Relaxed surfaces of Mg3Rh3In (R-3m)

Miller indices refer to the conventional cell with roughly a = 8.9 Å, c = 5.4 Å. A slab's termination, or an adsorbate's site, needn't be the most stable one. Unless it was free, the lattice is the bulk crystal's, which may come from another functional.

A (10-11) slab (4 In, 12 Mg and 12 Rh atoms), relaxed in r2SCAN with the first 14 atoms held:
28
Lattice="5.3878 0 0 -1.8038 5.0769 0 0 0 29.6947" pbc="T T F"
Mg 0.902 1.278 11.557
Rh 3.596 1.278 11.557
Rh 0 3.816 11.557
In 2.694 3.816 11.557
Rh 0.012 0.017 13.751
Mg 2.706 0.017 13.751
Mg -0.89 2.555 13.751
In 0.914 1.294 15.944
Rh 3.608 1.294 15.944
Rh 0.012 3.833 15.944
Mg 2.706 3.833 15.944
Mg 2.717 0.033 18.138
Mg -0.878 2.572 18.138
Rh 1.816 2.572 18.138
In 0.841 1.191 7.114
Mg 2.701 3.826 7.101
Rh 3.528 1.305 7.273
Rh 0.049 3.761 7.273
Rh 1.794 2.542 9.346
Mg 2.706 0.002 9.371
Mg -0.903 2.55 9.371
Mg 0.937 1.327 20.314
In 2.715 3.846 20.304
Rh 3.618 1.324 20.357
Rh 0.036 3.853 20.357
Rh 0.044 0.062 22.376
Mg 2.726 0.074 22.522
Mg -0.843 2.594 22.522

A (11-20) slab (4 In, 12 Mg and 12 Rh atoms), relaxed in r2SCAN with the first 14 atoms held:
28
Lattice="5.3642 0 0 1.7881 5.0825 0 0 0 29.7454" pbc="T T F"
Rh 1.788 1.271 11.572
Mg 4.47 1.271 11.572
Mg 2.682 3.812 11.572
Rh 5.364 3.812 11.572
Rh 0 0 13.772
Mg 2.682 0 13.772
In 0.894 2.541 13.772
Rh 1.788 1.271 15.973
Mg 4.47 1.271 15.973
Mg 2.682 3.812 15.973
Rh 5.364 3.812 15.973
In 2.682 0 18.174
Mg 0.894 2.541 18.174
Rh 3.576 2.541 18.174
Mg 4.446 1.217 7.095
Mg 2.706 3.866 7.095
Rh 1.786 1.364 7.272
Rh 5.366 3.718 7.272
In 2.682 0 9.36
Mg 0.894 2.541 9.401
Rh 3.576 2.541 9.35
Mg 4.467 1.289 20.342
Mg 2.686 3.793 20.342
Rh 1.795 1.262 20.397
Rh 5.358 3.821 20.397
Rh 0 0 22.401
Mg 2.682 0 22.58
In 0.894 2.541 22.612

A (21-31) slab (5 In, 15 Mg and 15 Rh atoms), relaxed in r2SCAN with the first 14 atoms held:
35
Lattice="5.3878 0 0 0.0236 8.7742 0 0 0 25.763" pbc="T T F"
Rh 1.816 4.368 10.978
Mg 4.509 4.368 10.978
Mg 4.521 8.755 10.978
In 0.914 2.169 12.247
Rh 3.608 2.169 12.247
Mg 0.925 6.557 12.247
Rh 3.619 6.557 12.247
Mg 2.717 4.358 13.516
Rh 0.035 8.745 13.516
Mg 2.729 8.745 13.516
Rh 1.816 2.16 14.785
Mg 4.509 2.16 14.785
Rh 1.827 6.547 14.785
In 4.521 6.547 14.785
In 4.436 2.208 7.17
Mg 4.472 6.595 7.198
Rh 1.765 6.73 7.334
Rh 1.744 2.048 7.354
Mg 1.126 4.378 8.34
Rh 3.585 8.771 8.41
Mg 0.857 8.766 8.538
Rh 0.031 2.234 9.708
Mg 2.725 2.16 9.746
Rh 0.028 6.511 9.692
In 2.736 6.584 9.739
Mg 0.928 4.349 16.008
Mg 0.963 8.748 15.986
Rh 3.611 4.338 16.109
Rh 5.384 2.126 17.291
Rh 0.051 6.611 17.289
In 2.692 2.159 17.424
Mg 2.71 6.508 17.38
Rh 1.587 8.708 18.412
Mg 4.822 4.39 18.475
Mg 4.343 8.718 18.567

A (01-12) slab (5 In, 15 Mg and 15 Rh atoms), relaxed in r2SCAN:
35
Lattice="5.3878 0 0 0 8.8031 0 0 0 26.9905" pbc="T T F"
Mg 2.833 2.21 7.193
Rh 0.169 2.102 7.4
Mg 0.931 4.414 8.435
In 0.907 8.632 8.361
Rh 3.563 0.085 8.501
Rh 1.817 2.21 9.668
Mg 4.459 6.64 9.673
Mg 4.516 2.189 9.761
Rh 1.782 6.597 9.759
Rh 0.005 4.438 10.939
Mg 2.702 0.028 10.975
In 2.703 4.386 10.965
Mg 0.916 2.225 12.214
Mg 0.896 6.621 12.24
Rh 3.597 6.608 12.215
Rh 3.602 2.216 12.262
Rh 1.804 0.021 13.495
Mg 4.498 4.423 13.495
In 4.498 8.801 13.495
Rh 0.005 2.216 14.728
Mg 2.692 2.225 14.777
Rh 0.01 6.608 14.775
Mg 2.712 6.621 14.751
Mg 0.906 0.028 16.016
In 0.905 4.386 16.025
Rh 3.602 4.438 16.052
Mg 4.479 2.189 17.229
Rh 1.826 6.597 17.231
Rh 1.791 2.21 17.322
Mg 4.536 6.64 17.317
Rh 0.044 0.085 18.49
Mg 2.677 4.414 18.556
In 2.701 8.632 18.63
Rh 3.438 2.102 19.59
Mg 0.775 2.21 19.797
